Relaxed structures: CuGa2AsTe2

The outermost plane of As on both faces of a (100) film of CuGa2AsTe2 was replaced by P, Sb or Bi. The film has 30 atoms in its cell. They relaxed, at the in-plane lattice that an earlier step gave it.

A (100) film of CuGa2AsTe2, about 10 Å thick (on the ordered crystal's own axes), relaxed in PBEsol:
30
Lattice="4.1505 0 0 0 17.6752 0 0 0 21.3011" pbc="T T F"
Te 0 16.198 6.209
Te 0 10.422 6.262
As 0 4.499 6.386
Ga 2.075 3.364 7.021
Cu 2.075 9.265 6.989
Ga 2.075 14.935 7.111
Te 2.075 7.327 8.546
Ga 0 11.71 8.461
Cu 0 17.458 8.457
Te 2.075 1.244 8.562
Ga 0 5.675 8.564
As 2.075 13.105 8.646
Ga 2.075 2.92 10.651
As 0 4.307 10.651
Cu 2.075 8.745 10.651
Te 0 10.212 10.651
Ga 2.075 14.495 10.651
Te 0 16.14 10.651
Te 2.075 1.244 12.739
Ga 0 5.675 12.737
As 2.075 13.105 12.655
Te 2.075 7.327 12.755
Ga 0 11.71 12.84
Cu 0 17.458 12.844
Ga 2.075 14.935 14.19
Ga 2.075 3.364 14.28
Cu 2.075 9.265 14.312
As 0 4.499 14.915
Te 0 10.422 15.039
Te 0 16.198 15.092

A (100) film of CuGa2AsTe2, about 10 Å thick (on the ordered crystal's own axes), relaxed in r2SCAN:
30
Lattice="4.1505 0 0 0 17.6752 0 0 0 21.3011" pbc="T T F"
Te 0 10.464 6.223
Te 0 16.155 6.171
As 0 4.506 6.354
Cu 2.075 9.263 6.93
Ga 2.075 3.367 6.958
Ga 2.075 14.876 7.051
Ga 0 11.708 8.444
Cu 0 17.461 8.433
Te 2.075 1.278 8.539
Ga 0 5.678 8.542
Te 2.075 7.324 8.518
As 2.075 13.108 8.643
Ga 2.075 2.934 10.651
As 0 4.321 10.651
Cu 2.075 8.731 10.651
Te 0 10.229 10.651
Ga 2.075 14.493 10.651
Te 0 16.134 10.651
As 2.075 13.108 12.658
Te 2.075 1.278 12.762
Ga 0 5.678 12.759
Te 2.075 7.324 12.783
Ga 0 11.708 12.857
Cu 0 17.461 12.868
Ga 2.075 14.876 14.25
Ga 2.075 3.367 14.343
Cu 2.075 9.263 14.371
As 0 4.506 14.947
Te 0 10.464 15.079
Te 0 16.155 15.13

A (100) film of CuGa2AsTe2, about 10 Å thick (on the ordered crystal's own axes), with P for the outermost As, relaxed in PBEsol:
30
Lattice="4.1505 0 0 0 17.6752 0 0 0 21.8804" pbc="T T F"
Te 0 16.191 6.508
Te 0 10.424 6.552
P 0 4.462 6.813
Cu 2.075 9.262 7.274
Ga 2.075 3.427 7.364
Ga 2.075 14.922 7.403
Cu 0 17.471 8.746
Te 2.075 1.255 8.843
Ga 0 5.668 8.846
Te 2.075 7.317 8.825
Ga 0 11.703 8.757
As 2.075 13.099 8.945
Ga 2.075 2.926 10.94
As 0 4.316 10.94
Cu 2.075 8.723 10.94
Te 0 10.194 10.94
Ga 2.075 14.506 10.94
Te 0 16.151 10.94
As 2.075 13.099 12.936
Te 2.075 1.255 13.037
Ga 0 5.668 13.035
Te 2.075 7.317 13.055
Ga 0 11.703 13.123
Cu 0 17.471 13.134
Ga 2.075 3.427 14.517
Ga 2.075 14.922 14.478
Cu 2.075 9.262 14.607
P 0 4.462 15.067
Te 0 10.424 15.328
Te 0 16.191 15.373

A (100) film of CuGa2AsTe2, about 10 Å thick (on the ordered crystal's own axes), with P for the outermost As, relaxed in r2SCAN:
30
Lattice="4.1505 0 0 0 17.6752 0 0 0 21.8804" pbc="T T F"
Te 0 10.465 6.514
Te 0 16.152 6.465
P 0 4.47 6.783
Cu 2.075 9.26 7.217
Ga 2.075 3.424 7.3
Ga 2.075 14.874 7.346
Ga 0 11.704 8.739
Cu 0 17.47 8.722
Te 2.075 1.285 8.822
Ga 0 5.672 8.826
Te 2.075 7.315 8.798
As 2.075 13.105 8.938
Ga 2.075 2.937 10.94
As 0 4.327 10.94
Cu 2.075 8.714 10.94
Te 0 10.217 10.94
Ga 2.075 14.497 10.94
Te 0 16.141 10.94
As 2.075 13.105 12.943
Te 2.075 1.285 13.058
Ga 0 5.672 13.054
Te 2.075 7.315 13.082
Ga 0 11.704 13.141
Cu 0 17.47 13.158
Ga 2.075 14.874 14.534
Ga 2.075 3.424 14.58
Cu 2.075 9.26 14.663
P 0 4.47 15.098
Te 0 10.465 15.366
Te 0 16.152 15.416

A (100) film of CuGa2AsTe2, about 10 Å thick (on the ordered crystal's own axes), with Sb for the outermost As, relaxed in PBEsol:
30
Lattice="4.1505 0 0 0 17.6752 0 0 0 21.8804" pbc="T T F"
Sb 0 4.543 6.431
Te 0 10.426 6.544
Te 0 16.209 6.487
Ga 2.075 3.24 7.228
Cu 2.075 9.27 7.274
Ga 2.075 14.954 7.4
Ga 0 11.721 8.739
Cu 0 17.435 8.751
Te 2.075 1.223 8.874
Ga 0 5.694 8.851
Te 2.075 7.352 8.852
As 2.075 13.112 8.923
Ga 2.075 2.93 10.94
As 0 4.314 10.94
Cu 2.075 8.78 10.94
Te 0 10.239 10.94
Ga 2.075 14.478 10.94
Te 0 16.119 10.94
Te 2.075 1.223 13.006
Ga 0 5.694 13.03
Te 2.075 7.352 13.029
As 2.075 13.112 12.957
Ga 0 11.721 13.142
Cu 0 17.435 13.129
Ga 2.075 14.954 14.481
Cu 2.075 9.27 14.607
Ga 2.075 3.24 14.652
Te 0 10.426 15.336
Sb 0 4.543 15.45
Te 0 16.209 15.393

A (100) film of CuGa2AsTe2, about 10 Å thick (on the ordered crystal's own axes), with Sb for the outermost As, relaxed in r2SCAN:
30
Lattice="4.1505 0 0 0 17.6752 0 0 0 21.8804" pbc="T T F"
Sb 0 4.548 6.388
Te 0 10.468 6.505
Te 0 16.167 6.451
Ga 2.075 3.239 7.163
Cu 2.075 9.267 7.216
Ga 2.075 14.893 7.338
Ga 0 11.72 8.723
Cu 0 17.442 8.727
Ga 0 5.697 8.826
Te 2.075 7.35 8.824
Te 2.075 1.26 8.852
As 2.075 13.115 8.921
Ga 2.075 2.947 10.94
As 0 4.331 10.94
Cu 2.075 8.767 10.94
Te 0 10.255 10.94
Ga 2.075 14.479 10.94
Te 0 16.116 10.94
Te 2.075 1.26 13.028
As 2.075 13.115 12.96
Ga 0 5.697 13.054
Te 2.075 7.35 13.056
Ga 0 11.72 13.157
Cu 0 17.442 13.153
Ga 2.075 14.893 14.543
Ga 2.075 3.239 14.718
Cu 2.075 9.267 14.664
Te 0 10.468 15.375
Te 0 16.167 15.429
Sb 0 4.548 15.492

A (100) film of CuGa2AsTe2, about 10 Å thick (on the ordered crystal's own axes), with Bi for the outermost As, relaxed in PBEsol:
30
Lattice="4.1505 0 0 0 17.6752 0 0 0 21.8804" pbc="T T F"
Bi 0 4.58 6.317
Te 0 10.421 6.548
Te 0 16.215 6.484
Ga 2.075 3.197 7.184
Cu 2.075 9.266 7.282
Ga 2.075 14.961 7.398
Ga 0 11.726 8.737
Ga 0 5.686 8.849
Cu 0 17.434 8.752
Te 2.075 1.223 8.878
Te 2.075 7.35 8.861
As 2.075 13.117 8.919
Ga 2.075 2.929 10.94
As 0 4.31 10.94
Cu 2.075 8.791 10.94
Te 0 10.246 10.94
Ga 2.075 14.477 10.94
Te 0 16.118 10.94
Te 2.075 1.223 13.003
Ga 0 5.686 13.032
Te 2.075 7.35 13.019
As 2.075 13.117 12.961
Ga 0 11.726 13.143
Cu 0 17.434 13.129
Ga 2.075 14.961 14.483
Cu 2.075 9.266 14.598
Ga 2.075 3.197 14.697
Te 0 10.421 15.333
Te 0 16.215 15.396
Bi 0 4.58 15.564

A (100) film of CuGa2AsTe2, about 10 Å thick (on the ordered crystal's own axes), with Bi for the outermost As, relaxed in r2SCAN:
30
Lattice="4.1505 0 0 0 17.6752 0 0 0 21.8804" pbc="T T F"
Bi 0 4.586 6.272
Te 0 10.463 6.507
Te 0 16.172 6.45
Ga 2.075 3.197 7.119
Cu 2.075 9.264 7.224
Ga 2.075 14.898 7.337
Ga 0 11.723 8.722
Cu 0 17.442 8.729
Ga 0 5.689 8.825
Te 2.075 7.348 8.832
Te 2.075 1.26 8.855
As 2.075 13.118 8.918
Ga 2.075 2.947 10.94
As 0 4.327 10.94
Cu 2.075 8.776 10.94
Te 0 10.261 10.94
Ga 2.075 14.478 10.94
Te 0 16.115 10.94
Te 2.075 1.26 13.025
Te 2.075 7.348 13.048
As 2.075 13.118 12.963
Ga 0 5.689 13.055
Ga 0 11.723 13.159
Cu 0 17.442 13.151
Ga 2.075 14.898 14.543
Cu 2.075 9.264 14.656
Ga 2.075 3.197 14.762
Te 0 10.463 15.373
Te 0 16.172 15.43
Bi 0 4.586 15.608
